Relaxed point defects in Be2PGaN4 (I-4)

Each is one defect in a periodic cell, named by the atoms that it adds and removes. Nearby atoms may have rearranged, and its site needn't be the most stable one. Unless it was free, the lattice is the bulk crystal's, which may come from another functional.

One interstitial Na atom (Be24Ga12N48NaP12, charge +1), loosely relaxed in r2SCAN:
97
Lattice="-6.1447 -6.1447 -4.0978 6.1447 -6.1447 -4.0978 4.0965 -4.0965 8.1956" pbc="T T T"
N 1.032 -11.388 -7.074
Be -0.005 -10.246 -6.137
N 1.171 -13.331 -5.209
N -2.959 -9.243 -5.215
N 1.143 -9.199 -5.14
Ga -0.199 -8.126 -4.178
Ga 0.026 -12.274 -4.125
Be 2.089 -10.337 -4.094
Ga 4.229 -8.216 -4.102
N 0.681 -6.67 -3.304
Na 1.942 -8.096 -3.246
N 3.085 -13.452 -2.989
N 1.066 -11.148 -2.99
N -1.012 -9.342 -2.988
N -3.065 -7.043 -3.004
N 5.167 -7.046 -2.974
N 3.064 -5.273 -2.994
N -1.212 -5.098 -2.965
N 3.264 -9.498 -2.942
Be 2.083 -12.318 -2.054
P 0.034 -10.246 -2.07
Be -2.05 -8.193 -2.052
P -4.084 -6.154 -2.051
P 4.117 -6.154 -2.066
P -0.123 -6.035 -2.12
Be 2.026 -4.112 -2.069
P 4.249 -10.377 -2.02
Be 6.189 -8.211 -2.033
Be -2.102 -4.042 -2.038
Be 2.595 -8.691 -1.463
N -0.897 -7.163 -1.163
N 0.874 -5.103 -1.155
N 3.223 -15.379 -1.111
N -0.877 -11.259 -1.135
N 3.258 -11.33 -1.089
N 5.045 -9.265 -1.081
N 0.991 -9.231 -1.126
N 3.24 -7.206 -1.11
N -3.2 -5.129 -1.093
N 4.991 -5.117 -1.12
N -0.862 -3.092 -1.119
Ga 2.02 -6.146 -0.057
Be 4.123 -12.332 0.026
Ga 6.201 -10.277 0.045
Be -4.074 -8.205 -0.006
Be 0.026 -8.175 -0.041
Ga -2.025 -6.173 -0.004
Be 0.039 -4.121 -0.011
Be 4.086 -4.117 -0.009
Ga 2.045 -2.056 -0.005
Ga 2.061 -10.365 0.054
Be 4.19 -8.195 0.057
N 3.069 -13.198 1.115
N 0.96 -11.437 1.081
N 5.112 -11.394 1.142
N -1.004 -9.089 1.08
N 3.08 -9.09 1.056
N 7.208 -9.088 1.117
N 1.027 -7.302 1.069
N 5.149 -7.265 1.084
N -0.908 -5.097 1.118
N 3.071 -5.006 1.078
N 1.02 -3.211 1.109
P 1.998 -12.313 2.022
Be -0.016 -10.236 2.027
Be 4.096 -10.222 2.018
P -2.025 -8.203 2.043
P 2.045 -8.183 2.015
P 6.169 -8.164 2.021
Be 0.055 -6.198 2.044
Be 4.097 -6.135 2.017
P 2.057 -4.111 2.04
P 6.138 -12.281 2.08
Be 8.222 -10.24 2.062
N 2.843 -11.214 2.899
N 1.135 -9.206 2.942
N 5.232 -9.157 2.912
N 2.942 -7.159 2.947
N -1.129 -7.183 2.992
N 7.064 -7.155 2.973
N 1.174 -5.144 2.99
N 2.953 -3.075 2.97
N 7.044 -11.269 3.051
Be 6.071 -10.097 4.022
Be -2.018 -10.238 4.091
Be 1.991 -10.186 4.079
Ga 0.018 -8.193 4.107
Ga 4.053 -8.204 4.084
Ga 8.202 -8.208 4.085
Be 6.124 -6.166 4.062
Be 2.057 -6.149 4.095
Ga 4.102 -4.101 4.082
N 5.125 -7.058 5.175
N 1.01 -7.018 5.233
N 3.073 -5.256 5.203
P 4.114 -6.156 6.124
N 5.004 -5.121 7.068

One interstitial Na atom (Be24Ga12N48NaP12, charge -1), loosely relaxed in r2SCAN:
97
Lattice="-6.1447 -6.1447 -4.0978 6.1447 -6.1447 -4.0978 4.0965 -4.0965 8.1956" pbc="T T T"
N 1.061 -11.399 -7.106
Be 0.083 -10.198 -6.164
N -0.993 -11.119 -5.254
N 1.176 -13.334 -5.22
N -2.918 -9.215 -5.24
N 1.205 -9.214 -5.208
Ga -0.029 -8.222 -4.155
Ga 0.013 -12.29 -4.121
Be 2.112 -10.293 -4.143
Ga 4.19 -8.191 -4.134
Be -2.034 -6.153 -4.1
Be 2.066 -6.147 -4.083
N 3.342 -9.621 -3.246
N 0.875 -6.965 -3.082
N 3.089 -13.449 -2.987
N 1.052 -11.145 -2.983
N -1.034 -9.37 -2.999
N -3.055 -7.07 -3.025
N 5.192 -7.028 -3.003
N -1.073 -5.154 -3.01
N 3.115 -5.266 -2.95
P -0.049 -10.322 -2.065
P 4.215 -10.334 -2.119
Be -2.084 -8.202 -2.087
Na 2.489 -8.194 -2.12
Be 6.176 -8.2 -2.061
P -4.071 -6.172 -2.077
P 0 -5.976 -2.074
Be -2.044 -4.059 -2.063
Be 2.087 -4.064 -2.055
Be 2.08 -12.292 -2.049
P 4.237 -6.078 -1.996
Be 0.588 -7.805 -1.559
N 5.026 -9.246 -1.151
N -0.932 -7.169 -1.196
N -3.168 -5.161 -1.153
N 0.906 -4.932 -1.175
N -0.851 -3.058 -1.153
N 3.209 -15.378 -1.097
N 3.245 -11.279 -1.137
N 0.751 -9.32 -1.036
N 3.591 -6.964 -0.885
Ga 1.87 -6.407 -0.244
Ga 2.076 -14.347 0.027
Be 0.019 -12.287 -0.029
Be 4.12 -12.285 0
Ga -2.037 -10.245 -0.025
Ga 2.098 -10.229 -0.025
Ga 6.185 -10.232 -0.004
Be -4.067 -8.204 -0.017
Be 4.198 -8.168 0.038
Ga -2.016 -6.156 0
Be 0.052 -4.079 -0.009
Be 4.087 -4.131 -0.032
Ga 2.059 -2.078 -0.024
Be 0.037 -8.22 0.246
N 3.028 -5.04 1.045
N 3.111 -13.159 1.093
N 1.042 -11.383 1.075
N 5.144 -11.377 1.118
N -1.027 -9.111 1.149
N 3.106 -9.072 1.107
N 7.222 -9.098 1.12
N 5.194 -7.312 1.138
N -0.862 -5.122 1.122
N 1.029 -3.196 1.108
N 1.003 -7.318 1.294
P 2.065 -12.277 2.022
Be 4.129 -10.232 2.049
Be 4.053 -6.173 1.99
P 2.072 -4.135 2.008
P 6.179 -12.272 2.053
Be 0.031 -10.259 2.059
Be 8.225 -10.241 2.056
P -2.046 -8.197 2.077
P 2.072 -8.202 2.095
P 6.204 -8.193 2.064
Be 0.072 -6.175 2.105
N 5.193 -5.2 2.947
N 7.072 -11.255 3.008
N 2.952 -11.248 2.955
N 1.182 -9.268 3.01
N 5.295 -9.219 2.998
N -1.153 -7.181 3.022
N 2.979 -7.168 2.999
N 7.096 -7.164 3.001
N 1.189 -5.127 3.01
N 2.964 -3.076 2.963
Be -2.007 -10.244 4.085
Ga 0.042 -8.198 4.092
Ga 4.14 -8.164 4.083
Be 2.081 -6.137 4.095
N 1.051 -7.021 5.205
N 5.175 -7.008 5.171
N 3.09 -5.238 5.202
P 4.138 -6.135 6.116
N 5.029 -5.114 7.066

One interstitial Na atom (Be24Ga12N48NaP12, atomic moments summing to 0.5 μB), loosely relaxed in r2SCAN:
97
Lattice="-6.1447 -6.1447 -4.0978 6.1447 -6.1447 -4.0978 4.0965 -4.0965 8.1956" pbc="T T T"
N 1.067 -11.385 -7.105
Be 0.083 -10.214 -6.18
N -1.008 -11.125 -5.26
N 1.173 -13.305 -5.201
N -2.905 -9.209 -5.229
N 1.23 -9.227 -5.223
Ga 0.007 -8.18 -4.286
Ga 0.007 -12.234 -4.053
Be 2.15 -10.285 -4.115
Be -1.983 -10.214 -4.105
Ga -4.077 -8.202 -4.122
Ga 4.189 -8.183 -4.097
Be 2.075 -6.152 -4.081
N 3.326 -9.561 -3.19
N 3.106 -13.452 -2.972
N 1.192 -11.182 -2.97
N -0.998 -9.198 -2.975
N -3.055 -7.039 -3.014
N 0.859 -7.003 -3.019
N 5.183 -7.012 -2.97
N 3.1 -5.261 -2.956
N -1.062 -5.159 -2.998
P -0.124 -10.515 -2.164
P 4.215 -10.301 -2.096
Be -2.173 -8.168 -2.079
P -4.079 -6.147 -2.055
P -0.023 -6.007 -2.077
Be -2.033 -4.058 -2.05
Be 2.093 -4.089 -2.059
Be 2.122 -12.306 -2.037
Be 0.004 -8.229 -2.024
Na 2.307 -8.24 -1.984
Be 6.182 -8.172 -2.04
P 4.21 -6.067 -1.998
N 3.233 -15.373 -1.089
N 3.271 -11.271 -1.119
N 0.659 -9.383 -1.086
N 5.044 -9.22 -1.138
N -0.862 -7.14 -1.132
N -3.147 -5.144 -1.146
N 0.936 -5.086 -1.13
N -0.835 -3.079 -1.116
N 3.485 -6.958 -0.896
Ga 2.046 -10.251 -0.065
Ga 2.084 -14.348 0.023
Be 4.142 -12.276 -0.002
Ga -2.023 -10.255 0.011
Ga 6.193 -10.23 -0.002
Be -4.074 -8.179 0.019
Be 4.195 -8.169 0.022
Ga -2.033 -6.134 0.032
Ga 2.099 -6.108 0.004
Be 0.051 -4.097 0.012
Be -0.001 -8.25 0.125
N 3.12 -13.156 1.093
N 1.029 -11.391 1.078
N 5.165 -11.384 1.117
N -1.011 -9.1 1.144
N 3.104 -9.096 1.056
N 7.235 -9.108 1.129
N 1.063 -7.319 1.077
N 5.192 -7.342 1.135
N -0.87 -5.096 1.124
N 3.109 -4.941 1.112
N 1.048 -3.185 1.116
P 2.062 -12.273 2.007
P 6.209 -12.275 2.044
Be 0.024 -10.252 2.041
Be 4.13 -10.221 2.007
P 2.09 -8.21 2.02
Be 0.073 -6.177 2.048
Be 4.133 -6.163 2.021
Be 8.238 -10.243 2.062
P -2.022 -8.196 2.079
P 6.208 -8.208 2.068
P 2.079 -4.081 2.056
N 2.944 -11.215 2.928
N 2.964 -7.172 2.949
N 7.084 -11.259 3.014
N 1.178 -9.226 2.958
N 5.285 -9.236 3
N -1.109 -7.168 2.999
N 7.094 -7.177 3.01
N 1.205 -5.127 2.993
N 2.97 -3.044 3.002
N 5.179 -5.26 3.055
Be -2.004 -10.237 4.099
Be 2.057 -10.222 4.075
Ga 0.056 -8.19 4.093
Ga 4.13 -8.159 4.064
Be 6.159 -6.178 4.113
Be 2.094 -6.141 4.087
N 5.168 -7.058 5.214
N 1.08 -7.025 5.202
N 3.093 -5.257 5.219
P 4.138 -6.151 6.141
N 5.03 -5.111 7.072
